Relaxed structures from a DFT study of 3-hexyne adsorbed on bare α-MoO3(010)

They can include metastable forms and reference structures, such as a clean host or a free molecule. Learned potentials proposed many of the starting structures, and made any amorphous part.

A slab (C6H10Mo18O54), relaxed in r2SCAN+rVV10 with the first 27 atoms held:
88
Lattice="11.0355 0 0 0 11.7096 0 0 0 30" pbc="T T F"
O 2.753 3.767 5
O 6.432 3.767 5
O 10.111 3.767 5
O 2.753 7.671 5
O 6.432 7.671 5
O 10.111 7.671 5
O 2.753 11.574 5
O 6.432 11.574 5
O 10.111 11.574 5
Mo 2.754 3.602 6.657
Mo 6.432 3.602 6.657
Mo 10.111 3.602 6.657
Mo 2.754 7.505 6.657
Mo 6.432 7.505 6.657
Mo 10.111 7.505 6.657
Mo 2.754 11.409 6.657
Mo 6.432 11.409 6.657
Mo 10.111 11.409 6.657
O 2.754 1.868 6.876
O 6.432 1.868 6.876
O 10.111 1.868 6.876
O 2.754 5.771 6.876
O 6.432 5.771 6.876
O 10.111 5.771 6.876
O 2.754 9.674 6.876
O 6.432 9.674 6.876
O 10.111 9.674 6.876
O 8.279 11.698 7.13
O 0.923 3.847 7.236
O 4.581 3.884 7.205
O 8.282 3.888 7.183
O 0.917 7.801 7.198
O 4.59 7.804 7.166
O 8.279 7.802 7.171
O 4.57 11.705 7.165
O 0.918 11.708 7.348
O 10.065 0.027 8.92
O 2.764 0.009 9.02
O 6.418 0.004 8.961
O 6.442 3.895 8.991
O 2.794 7.79 9.012
O 6.441 7.807 8.989
O 10.09 7.83 9.013
O 10.139 3.818 9.067
O 2.741 3.863 9.144
O 0.908 5.878 9.237
O 8.239 1.994 9.34
O 4.606 5.908 9.313
O 4.604 9.824 9.315
O 8.253 9.84 9.35
O 4.604 1.996 9.412
O 8.291 5.883 9.351
O 0.98 9.714 9.357
Mo 4.602 8.062 9.547
Mo 0.858 11.451 9.46
Mo 4.592 0.23 9.559
Mo 8.24 0.235 9.569
Mo 8.283 4.13 9.576
Mo 4.622 4.167 9.569
Mo 0.928 7.736 9.575
Mo 8.287 8.065 9.557
Mo 0.901 4.126 9.682
O 0.975 1.915 10.258
O 4.618 0.017 11.224
O 8.211 0.106 11.23
O 8.269 3.993 11.239
O 4.724 4.082 11.238
O 0.887 7.765 11.238
O 4.577 7.92 11.213
O 8.305 7.908 11.218
O 11.023 11.441 11.159
C 1.55 1.448 11.326
O 0.795 4.36 11.329
C 1.203 0.089 11.63
H 2.797 3.127 11.674
C 2.517 2.197 12.15
H 2.27 10.015 12.057
H 3.425 1.596 12.242
C 1.877 10.88 12.603
H 2.744 11.374 13.038
H 0.072 9.851 13.228
H 1.024 3.051 13.49
C 1.941 2.468 13.552
C 0.904 10.391 13.677
H 1.736 1.544 14.09
H 2.676 3.039 14.118
H 0.496 11.223 14.254
H 1.42 9.716 14.359

A slab (C6H10Mo18O54), relaxed in r2SCAN+rVV10 with the first 27 atoms held:
88
Lattice="11.0355 0 0 0 11.7096 0 0 0 30" pbc="T T F"
O 2.753 3.767 5
O 6.432 3.767 5
O 10.111 3.767 5
O 2.753 7.671 5
O 6.432 7.671 5
O 10.111 7.671 5
O 2.753 11.574 5
O 6.432 11.574 5
O 10.111 11.574 5
Mo 2.754 3.602 6.657
Mo 6.432 3.602 6.657
Mo 10.111 3.602 6.657
Mo 2.754 7.505 6.657
Mo 6.432 7.505 6.657
Mo 10.111 7.505 6.657
Mo 2.754 11.409 6.657
Mo 6.432 11.409 6.657
Mo 10.111 11.409 6.657
O 2.754 1.868 6.876
O 6.432 1.868 6.876
O 10.111 1.868 6.876
O 2.754 5.771 6.876
O 6.432 5.771 6.876
O 10.111 5.771 6.876
O 2.754 9.674 6.876
O 6.432 9.674 6.876
O 10.111 9.674 6.876
O 8.278 11.699 7.143
O 0.912 3.865 7.234
O 4.587 3.885 7.187
O 8.286 3.885 7.2
O 0.915 7.789 7.184
O 4.591 7.8 7.173
O 8.276 7.8 7.18
O 4.571 11.697 7.171
O 0.918 0.024 7.313
O 6.434 0.019 8.998
O 2.71 3.788 9.033
O 6.441 3.905 9.038
O 2.794 7.822 9.008
O 6.433 7.791 8.995
O 10.085 7.849 9.02
O 10.065 11.697 8.962
O 2.743 0.09 9.067
O 10.176 3.803 9.094
O 0.912 5.94 9.245
O 0.967 9.736 9.188
O 4.559 5.851 9.35
O 8.32 5.859 9.343
O 4.631 2.006 9.359
O 8.267 2.001 9.356
O 4.596 9.845 9.37
O 8.236 9.834 9.393
Mo 0.885 11.487 9.469
Mo 4.593 0.233 9.602
Mo 8.253 0.232 9.591
Mo 4.599 4.102 9.591
Mo 8.275 4.113 9.59
Mo 0.937 4.215 9.568
Mo 0.926 7.858 9.577
Mo 4.594 8.062 9.558
Mo 8.277 8.057 9.563
O 0.593 1.39 10.625
O 1.053 4.217 11.232
O 0.936 7.895 11.236
O 4.581 7.893 11.218
O 8.291 7.87 11.222
O 4.598 0.11 11.265
O 8.282 0.122 11.262
O 4.577 3.989 11.256
O 8.254 4.003 11.258
O 0.69 10.836 11.281
C 0.192 1.219 11.888
H 10.358 3.136 12.152
C 0.285 11.607 12.269
C 10.704 2.304 12.758
H 10.385 9.048 12.804
H 9.055 10.183 13.052
H 9.816 1.903 13.256
H 1.591 3.144 13.345
C 10.003 9.83 13.457
C 11.01 10.977 13.577
C 0.679 2.777 13.812
H 0.912 10.604 14.006
H 10.639 0.038 14.254
H 0.245 3.587 14.399
H 9.819 9.392 14.438
H 0.944 1.966 14.491

A slab (C6H10Mo18O54), relaxed in r2SCAN+rVV10 with the first 27 atoms held:
88
Lattice="11.0355 0 0 0 11.7096 0 0 0 30" pbc="T T F"
O 2.753 3.767 5
O 6.432 3.767 5
O 10.111 3.767 5
O 2.753 7.671 5
O 6.432 7.671 5
O 10.111 7.671 5
O 2.753 11.574 5
O 6.432 11.574 5
O 10.111 11.574 5
Mo 2.754 3.602 6.657
Mo 6.432 3.602 6.657
Mo 10.111 3.602 6.657
Mo 2.754 7.505 6.657
Mo 6.432 7.505 6.657
Mo 10.111 7.505 6.657
Mo 2.754 11.409 6.657
Mo 6.432 11.409 6.657
Mo 10.111 11.409 6.657
O 2.754 1.868 6.876
O 6.432 1.868 6.876
O 10.111 1.868 6.876
O 2.754 5.771 6.876
O 6.432 5.771 6.876
O 10.111 5.771 6.876
O 2.754 9.674 6.876
O 6.432 9.674 6.876
O 10.111 9.674 6.876
O 8.278 11.698 7.144
O 0.913 3.866 7.232
O 4.587 3.885 7.189
O 8.285 3.885 7.2
O 0.915 7.789 7.183
O 4.591 7.8 7.174
O 8.276 7.799 7.18
O 4.572 11.697 7.171
O 0.918 0.025 7.311
O 6.434 0.019 9.001
O 2.708 3.787 9.034
O 6.441 3.905 9.043
O 2.793 7.824 9.009
O 6.433 7.791 8.996
O 10.085 7.848 9.018
O 10.067 11.7 8.963
O 2.744 0.088 9.064
O 10.178 3.8 9.088
O 0.912 5.943 9.242
O 0.964 9.736 9.18
O 8.321 5.857 9.346
O 4.63 2.006 9.36
O 8.266 2.001 9.355
O 4.558 5.851 9.351
O 4.596 9.845 9.37
O 8.238 9.834 9.391
Mo 0.887 11.486 9.469
Mo 4.594 0.233 9.602
Mo 8.255 0.231 9.591
Mo 4.599 4.101 9.593
Mo 8.277 4.111 9.592
Mo 0.936 4.218 9.566
Mo 0.925 7.861 9.576
Mo 4.594 8.061 9.559
Mo 8.277 8.057 9.562
O 0.605 1.38 10.636
O 1.042 4.219 11.23
O 0.93 7.901 11.236
O 4.58 7.893 11.218
O 8.293 7.872 11.222
O 4.595 0.11 11.266
O 8.289 0.122 11.262
O 4.574 3.989 11.258
O 8.267 3.998 11.26
O 0.713 10.825 11.279
C 0.229 1.204 11.907
H 10.387 3.113 12.197
C 0.33 11.591 12.278
C 10.762 2.287 12.793
H 10.322 9.077 12.792
H 9.065 10.268 13.137
H 9.897 1.878 13.324
H 1.666 3.136 13.308
C 10.012 9.857 13.485
C 0.045 10.949 13.587
C 0.771 2.769 13.808
H 0.98 10.518 13.962
H 10.78 0.011 14.296
H 0.356 3.582 14.405
H 1.063 1.963 14.482
H 9.853 9.399 14.461

A slab (C6H10Mo18O54), relaxed in r2SCAN+rVV10 with the first 27 atoms held:
88
Lattice="11.0355 0 0 0 11.7096 0 0 0 30" pbc="T T F"
O 2.753 3.767 5
O 6.432 3.767 5
O 10.111 3.767 5
O 2.753 7.671 5
O 6.432 7.671 5
O 10.111 7.671 5
O 2.753 11.574 5
O 6.432 11.574 5
O 10.111 11.574 5
Mo 2.754 3.602 6.657
Mo 6.432 3.602 6.657
Mo 10.111 3.602 6.657
Mo 2.754 7.505 6.657
Mo 6.432 7.505 6.657
Mo 10.111 7.505 6.657
Mo 2.754 11.409 6.657
Mo 6.432 11.409 6.657
Mo 10.111 11.409 6.657
O 2.754 1.868 6.876
O 6.432 1.868 6.876
O 10.111 1.868 6.876
O 2.754 5.771 6.876
O 6.432 5.771 6.876
O 10.111 5.771 6.876
O 2.754 9.674 6.876
O 6.432 9.674 6.876
O 10.111 9.674 6.876
O 0.922 3.891 7.131
O 8.248 3.898 7.165
O 0.925 7.791 7.183
O 4.601 7.75 7.236
O 8.26 7.786 7.205
O 0.922 11.706 7.171
O 4.595 11.706 7.198
O 8.269 11.707 7.165
O 4.596 3.902 7.348
O 2.708 3.93 8.92
O 2.733 0.024 9.013
O 10.12 0.001 8.989
O 6.442 3.912 9.02
O 10.097 3.906 8.961
O 10.12 7.799 8.991
O 6.472 11.694 9.011
O 2.782 7.721 9.067
O 6.42 7.766 9.144
O 4.587 9.782 9.236
O 0.897 2.034 9.35
O 8.282 2.018 9.315
O 0.882 5.898 9.339
O 8.284 9.811 9.312
O 4.658 1.908 9.357
O 8.283 5.899 9.411
O 0.934 9.787 9.351
Mo 8.281 0.256 9.546
Mo 4.537 3.645 9.461
Mo 0.93 0.259 9.558
Mo 0.883 4.139 9.569
Mo 8.27 4.133 9.559
Mo 0.926 8.034 9.576
Mo 8.3 8.07 9.568
Mo 4.606 11.639 9.574
Mo 4.58 8.029 9.682
O 4.652 5.819 10.258
O 0.949 0.102 11.219
O 8.255 0.113 11.212
O 3.666 3.634 11.159
O 8.296 3.92 11.223
O 0.854 4.01 11.23
O 0.912 7.896 11.239
O 8.402 7.985 11.237
O 4.566 11.668 11.238
C 5.229 5.351 11.326
O 4.475 8.265 11.329
C 4.881 3.993 11.632
H 6.477 7.029 11.675
H 5.952 2.211 12.057
H 7.104 5.499 12.245
C 6.196 6.1 12.15
C 5.555 3.074 12.604
H 6.421 3.57 13.041
H 3.75 2.042 13.223
H 4.702 6.958 13.487
C 5.618 6.373 13.551
C 4.582 2.58 13.675
H 5.409 5.45 14.089
H 6.354 6.943 14.119
H 4.173 3.41 14.255
H 5.098 1.903 14.354

A slab (C6H10Mo18O54), relaxed in r2SCAN+rVV10 with the first 27 atoms held:
88
Lattice="11.0355 0 0 0 11.7096 0 0 0 30" pbc="T T F"
O 2.753 3.767 5
O 6.432 3.767 5
O 10.111 3.767 5
O 2.753 7.671 5
O 6.432 7.671 5
O 10.111 7.671 5
O 2.753 11.574 5
O 6.432 11.574 5
O 10.111 11.574 5
Mo 2.754 3.602 6.657
Mo 6.432 3.602 6.657
Mo 10.111 3.602 6.657
Mo 2.754 7.505 6.657
Mo 6.432 7.505 6.657
Mo 10.111 7.505 6.657
Mo 2.754 11.409 6.657
Mo 6.432 11.409 6.657
Mo 10.111 11.409 6.657
O 2.754 1.868 6.876
O 6.432 1.868 6.876
O 10.111 1.868 6.876
O 2.754 5.771 6.876
O 6.432 5.771 6.876
O 10.111 5.771 6.876
O 2.754 9.674 6.876
O 6.432 9.674 6.876
O 10.111 9.674 6.876
O 8.268 -0.001 7.193
O 0.915 3.899 7.191
O 4.593 3.915 7.2
O 8.267 3.899 7.195
O 0.917 7.807 7.181
O 4.594 7.803 7.204
O 8.273 7.804 7.172
O 0.916 11.707 7.191
O 4.593 11.692 7.206
O 2.766 0 9.024
O 10.108 0.018 9.037
O 2.748 3.917 9.002
O 6.426 3.931 9.033
O 10.108 3.869 9.017
O 2.709 7.784 9.037
O 6.49 7.775 9.028
O 10.12 7.814 8.994
O 6.411 11.688 9.034
O 4.597 2.054 9.233
O 0.932 2.015 9.324
O 8.238 2.012 9.332
O 0.913 9.866 9.333
O 8.275 9.857 9.32
O 0.884 5.92 9.367
O 4.572 5.949 9.428
O 8.318 5.929 9.378
Mo 4.59 0.343 9.538
Mo 4.581 4.196 9.541
O 4.555 9.807 9.503
Mo 0.914 0.282 9.567
Mo 8.267 0.279 9.566
Mo 0.899 4.188 9.554
Mo 8.273 4.198 9.574
Mo 0.927 8.121 9.558
Mo 4.624 8.088 9.562
Mo 8.294 8.114 9.574
O 0.929 0.14 11.23
O 8.263 0.129 11.229
O 4.584 0.274 11.21
O 4.534 3.912 11.186
O 0.914 3.991 11.213
O 8.312 3.988 11.225
O 0.897 7.963 11.223
O 8.381 8.001 11.235
C 4.743 7.933 11.464
O 6.255 6.143 11.738
H 3.961 9.865 11.986
H 6.469 10.04 12.009
C 5.234 6.665 12.128
H 2.69 5.462 12.25
C 4.565 9.077 12.431
H 2.521 7.085 12.911
C 5.922 9.642 12.864
C 2.946 6.1 13.095
C 4.455 6.141 13.309
H 4.024 8.712 13.309
H 6.547 8.878 13.331
H 4.861 5.152 13.521
H 5.77 10.457 13.571
H 2.454 5.685 13.975
H 4.7 6.782 14.165

The free adsorbate (C6H10), relaxed in r2SCAN+rVV10:
16
C6H10
C 0.286 2.677 0.495
C 0.765 1.891 -0.729
C 0.538 0.461 -0.605
C 0.344 -0.722 -0.477
C 0.082 -2.142 -0.312
C -1.146 -2.421 0.561
H -0.782 2.528 0.653
H 0.471 3.743 0.362
H 0.807 2.344 1.393
H 1.832 2.075 -0.889
H 0.256 2.262 -1.625
H -0.055 -2.602 -1.296
H 0.962 -2.624 0.127
H -1.014 -1.996 1.556
H -1.306 -3.495 0.663
H -2.038 -1.978 0.121
